Relaxed structures from a DFT study of the aqueous cleavage of the Zr-O bond of ZrF3-OZr(OH)3 (a cluster model of ZrO2) by F⁻; 3 further explicit waters

They can include metastable forms and fragments. Learned potentials proposed many of the starting structures.

The reactants' complex (4 F, 9 H, 7 O and 2 Zr atoms, charge -1, singlet), relaxed in B3LYP-D4 in a continuum of water:
22
pbc="F F F"
O 2.777 -1.322 0.417
Zr 1.253 -0.052 0.512
O 1.877 1.109 2.002
O 0.38 -0.948 -1.499
O -0.182 -1.11 1.408
Zr -2.119 -1.294 1.244
F -2.908 -3.096 1.653
F -2.675 -0.717 3.093
F -2.028 -1.886 -0.727
F 0.307 1.401 -2.708
O -0.327 1.516 -0.128
O 2.245 1.234 -1.137
O -2.736 0.527 0.515
H 3.128 -1.932 -0.244
H 1.472 1.85 2.472
H -0.513 -1.334 -1.34
H -1.264 1.24 0.094
H -0.3 1.644 -1.112
H 3.051 0.854 -1.521
H 1.59 1.39 -1.902
H 0.251 -0.199 -2.139
H -3.278 1.126 1.049

The products' complex (4 F, 9 H, 7 O and 2 Zr atoms, charge -1, singlet), relaxed in B3LYP-D4 in a continuum of water:
22
pbc="F F F"
O 1.363 3.392 1.055
Zr 0.733 1.488 1.312
O 2.112 0.103 0.956
O 0.859 1.474 3.317
O 0.385 1.716 -0.948
Zr -0.462 -2.291 -1.565
F -2.32 -2.68 -2.231
F 0.366 -3.009 -3.229
F -0.428 -4.049 -0.574
F 1.386 -1.781 -0.871
O -1.309 -1.618 0.419
O -1.219 0.865 1.184
O -0.715 -0.303 -2.107
H 1.812 3.849 1.78
H 1.923 -0.61 0.307
H 0.402 1.985 3.998
H -1.291 -0.652 0.73
H -1.257 -2.182 1.205
H -0.034 0.921 -1.433
H -1.872 1.349 0.655
H 1.126 2.026 -1.491
H -1.559 0.005 -2.468

An intermediate (4 F, 9 H, 7 O and 2 Zr atoms, charge -1, singlet), relaxed in B3LYP-D4 in a continuum of water:
22
pbc="F F F"
O 2.059 1.508 -2.049
Zr 0.882 -0.019 -1.452
O -0.125 -0.4 -3.139
O 2.16 -1.551 -1.613
O -0.561 -1.07 -0.195
Zr -1.68 -0.848 1.672
F -2.835 -0.588 3.293
F -2.116 1.066 1.044
F -3.25 -1.592 0.629
F -1.152 -2.697 2.253
O 1.66 0.503 0.627
O -0.607 1.703 -0.977
O 0.049 -0.051 2.541
H 2.209 2.375 -1.651
H -0.916 -0.02 -3.543
H 2.925 -1.798 -1.077
H 2.041 1.386 0.749
H 1.058 0.316 1.432
H -0.88 -1.836 -0.7
H -0.228 2.589 -0.869
H -1.217 1.556 -0.208
H 0.525 -0.533 3.233

An intermediate (4 F, 9 H, 7 O and 2 Zr atoms, charge -1, singlet), relaxed in B3LYP-D4 in a continuum of water:
22
pbc="F F F"
O -0.956 2.791 -0.314
Zr -0.061 1.006 -0.668
O 1.006 0.962 1.126
O -0.287 0.978 -2.684
O -1.463 -0.243 -0.048
Zr -1.717 -1.864 1.099
F -2.883 -2.963 -0.1
F -3.3 -1.092 2.084
F -1.543 -3.276 2.573
F -0.033 -2.742 0.253
O 1.279 -0.911 -1.079
O 2.003 2.021 -1.314
O -0.282 -0.786 2.498
H -1.329 3.367 -0.995
H 1.97 0.934 1.2
H 0.365 0.933 -3.396
H 0.862 -1.682 -0.613
H 1.325 -1.161 -2.015
H 2.475 2.535 -0.64
H 1.985 2.578 -2.109
H 0.273 -1.294 3.108
H 0.31 -0.091 2.035

A reactant or product on its own (3 F, 3 H, 4 O and 2 Zr atoms, singlet), relaxed in B3LYP-D4 in a continuum of water:
12
pbc="F F F"
O -1.064 2.371 -0.874
Zr -0.088 0.65 -0.925
O -1.231 -0.788 -1.661
O 1.589 0.821 -1.964
O 0.393 0.141 0.952
Zr 0.388 -1.192 2.327
F 1.721 -0.667 3.659
F -1.405 -1.24 3.106
F 0.851 -2.907 1.51
H -1.954 2.585 -1.188
H -1.088 -1.344 -2.441
H 1.889 1.569 -2.501
